Relaxed surfaces of Cu2AuSb8Y4 (P-4m2)

Miller indices refer to the conventional cell with roughly a = 4.3 Å, c = 20.0 Å. A slab's termination, or an adsorbate's site, needn't be the most stable one. Unless it was free, the lattice is the bulk crystal's, which may come from another functional.

A (001) slab (1 Au, 2 Cu, 8 Sb and 4 Y atoms), relaxed in RPBE with the first 11 atoms held:
15
Lattice="4.3969 0 0 0 4.3969 0 0 0 32.5633" pbc="T T F"
Sb 2.198 0 6.717
Y 0 2.198 6.863
Au 0 0 8.81
Sb 0 2.198 10.463
Y 2.198 0 11.249
Sb 0 0 13.743
Sb 2.198 2.198 13.777
Y 0 2.198 16.238
Sb 2.198 0 17.115
Cu 0 0 18.703
Cu 2.198 2.198 18.703
Sb 0 2.198 20.291
Y 2.198 0 21.11
Sb 2.198 2.198 23.639
Sb 0 0 23.697

A (001) slab with H added as an adsorbate (2 Au, 4 Cu, 1 H, 16 Sb and 8 Y atoms), relaxed in RPBE with the first 22 atoms held:
31
Lattice="4.3969 4.3969 0 -4.3969 4.3969 0 0 0 32.5633" pbc="T T F"
Sb -2.198 4.397 6.717
Sb 2.198 4.397 6.717
Y 0 2.198 6.863
Y 0 6.595 6.863
Au 0 0 8.81
Au 0 4.397 8.81
Sb 0 2.198 10.463
Sb 0 6.595 10.463
Y -2.198 4.397 11.249
Y 2.198 4.397 11.249
Sb 0 0 13.743
Sb 0 4.397 13.743
Sb -2.198 2.198 13.777
Sb 2.198 2.198 13.777
Y 0 2.198 16.238
Y 0 6.595 16.238
Sb -2.198 4.397 17.115
Sb 2.198 4.397 17.115
Cu 0 0 18.703
Cu -2.198 2.198 18.703
Cu 2.198 2.198 18.703
Cu 0 4.397 18.703
Sb 0 2.208 20.299
Sb 0 6.58 20.275
Y -2.202 4.386 21.149
Y 2.202 4.386 21.149
H 0 8.592 22.32
Sb -2.173 6.525 23.601
Sb 2.173 6.525 23.601
Sb 0 4.563 23.798
Sb 0 0.325 24.113

A (001) slab with H added as an adsorbate (2 Au, 4 Cu, 1 H, 16 Sb and 8 Y atoms), relaxed in RPBE with the first 22 atoms held:
31
Lattice="4.3969 4.3969 0 -4.3969 4.3969 0 0 0 32.5633" pbc="T T F"
Sb -2.198 4.397 6.717
Sb 2.198 4.397 6.717
Y 0 2.198 6.863
Y 0 6.595 6.863
Au 0 0 8.81
Au 0 4.397 8.81
Sb 0 2.198 10.463
Sb 0 6.595 10.463
Y -2.198 4.397 11.249
Y 2.198 4.397 11.249
Sb 0 0 13.743
Sb 0 4.397 13.743
Sb -2.198 2.198 13.777
Sb 2.198 2.198 13.777
Y 0 2.198 16.238
Y 0 6.595 16.238
Sb -2.198 4.397 17.115
Sb 2.198 4.397 17.115
Cu 0 0 18.703
Cu -2.198 2.198 18.703
Cu 2.198 2.198 18.703
Cu 0 4.397 18.703
Sb 0 2.18 20.294
Sb 0 6.61 20.29
Y -2.153 4.386 21.138
Y 2.153 4.386 21.138
Sb 0 0.454 23.574
Sb -2.113 6.625 23.61
Sb 2.113 6.625 23.61
Sb 0 4.616 23.851
H 0 8.729 25.219

A (001) slab (2 Au, 4 Cu, 16 Sb and 8 Y atoms), relaxed in RPBE with the first 22 atoms held:
30
Lattice="4.3969 4.3969 0 -4.3969 4.3969 0 0 0 32.5633" pbc="T T F"
Sb -2.198 4.397 6.717
Sb 2.198 4.397 6.717
Y 0 2.198 6.863
Y 0 6.595 6.863
Au 0 0 8.81
Au 0 4.397 8.81
Sb 0 2.198 10.463
Sb 0 6.595 10.463
Y -2.198 4.397 11.249
Y 2.198 4.397 11.249
Sb 0 0 13.743
Sb 0 4.397 13.743
Sb -2.198 2.198 13.777
Sb 2.198 2.198 13.777
Y 0 2.198 16.238
Y 0 6.595 16.238
Sb -2.198 4.397 17.115
Sb 2.198 4.397 17.115
Cu 0 0 18.703
Cu -2.198 2.198 18.703
Cu 2.198 2.198 18.703
Cu 0 4.397 18.703
Sb 0 2.195 20.292
Sb 0 6.592 20.292
Y -2.198 4.383 21.089
Y 2.198 4.383 21.089
Sb -2.2 6.543 23.513
Sb 2.2 6.543 23.513
Sb 0 0.227 23.839
Sb 0 4.625 23.838

A (001) slab with OH added as an adsorbate (2 Au, 4 Cu, 1 H, 1 O, 16 Sb and 8 Y atoms), relaxed in RPBE with the first 24 atoms held:
32
Lattice="4.3969 4.3969 0 -4.3969 4.3969 0 0 0 32.5633" pbc="T T F"
Sb 0 0 6.366
Sb -2.198 2.198 6.424
Sb 2.198 2.198 6.424
Sb 0 4.397 6.366
Y -2.198 4.397 8.953
Y 2.198 4.397 8.953
Sb 0 2.198 9.772
Sb 0 6.595 9.772
Cu 0 0 11.36
Cu -2.198 2.198 11.36
Cu 2.198 2.198 11.36
Cu 0 4.397 11.36
Sb -2.198 4.397 12.949
Sb 2.198 4.397 12.949
Y 0 2.198 13.825
Y 0 6.595 13.825
Sb 0 0 16.32
Sb -2.198 2.198 16.287
Sb 2.198 2.198 16.287
Sb 0 4.397 16.32
Y -2.198 4.397 18.814
Y 2.198 4.397 18.814
Sb 0 2.198 19.6
Sb 0 6.595 19.6
Au -0.001 0.039 21.258
Au -0.001 4.358 21.259
Sb -2.2 4.398 23.112
Sb 2.199 4.399 23.112
Y -0.001 6.596 23.158
Y 0 2.201 23.702
O 0.001 2.213 25.715
H -0.004 2.248 26.676

A (001) slab with OH added as an adsorbate (2 Au, 4 Cu, 1 H, 1 O, 16 Sb and 8 Y atoms), relaxed in RPBE with the first 24 atoms held:
32
Lattice="4.3969 4.3969 0 -4.3969 4.3969 0 0 0 32.5633" pbc="T T F"
Sb 0 0 6.366
Sb -2.198 2.198 6.424
Sb 2.198 2.198 6.424
Sb 0 4.397 6.366
Y -2.198 4.397 8.953
Y 2.198 4.397 8.953
Sb 0 2.198 9.772
Sb 0 6.595 9.772
Cu 0 0 11.36
Cu -2.198 2.198 11.36
Cu 2.198 2.198 11.36
Cu 0 4.397 11.36
Sb -2.198 4.397 12.949
Sb 2.198 4.397 12.949
Y 0 2.198 13.825
Y 0 6.595 13.825
Sb 0 0 16.32
Sb -2.198 2.198 16.287
Sb 2.198 2.198 16.287
Sb 0 4.397 16.32
Y -2.198 4.397 18.814
Y 2.198 4.397 18.814
Sb 0 2.198 19.6
Sb 0 6.595 19.6
Au -0.017 4.397 21.204
Au -4.388 4.397 21.296
Sb 1.969 4.397 23.068
Sb -1.911 4.397 23.162
Y 0.032 1.891 23.57
Y 0.032 6.902 23.57
O 4.391 4.397 25.031
H 3.569 4.397 25.555

A (001) slab (2 Au, 4 Cu, 16 Sb and 8 Y atoms), relaxed in RPBE with the first 24 atoms held:
30
Lattice="4.3969 4.3969 0 -4.3969 4.3969 0 0 0 32.5633" pbc="T T F"
Sb 0 0 6.366
Sb -2.198 2.198 6.424
Sb 2.198 2.198 6.424
Sb 0 4.397 6.366
Y -2.198 4.397 8.953
Y 2.198 4.397 8.953
Sb 0 2.198 9.772
Sb 0 6.595 9.772
Cu 0 0 11.36
Cu -2.198 2.198 11.36
Cu 2.198 2.198 11.36
Cu 0 4.397 11.36
Sb -2.198 4.397 12.949
Sb 2.198 4.397 12.949
Y 0 2.198 13.825
Y 0 6.595 13.825
Sb 0 0 16.32
Sb -2.198 2.198 16.287
Sb 2.198 2.198 16.287
Sb 0 4.397 16.32
Y -2.198 4.397 18.814
Y 2.198 4.397 18.814
Sb 0 2.198 19.6
Sb 0 6.595 19.6
Au -0.001 4.396 21.242
Au 4.396 4.397 21.244
Y 0 2.199 23.195
Y -0.001 6.594 23.195
Sb -2.199 4.397 23.34
Sb 2.199 4.398 23.339
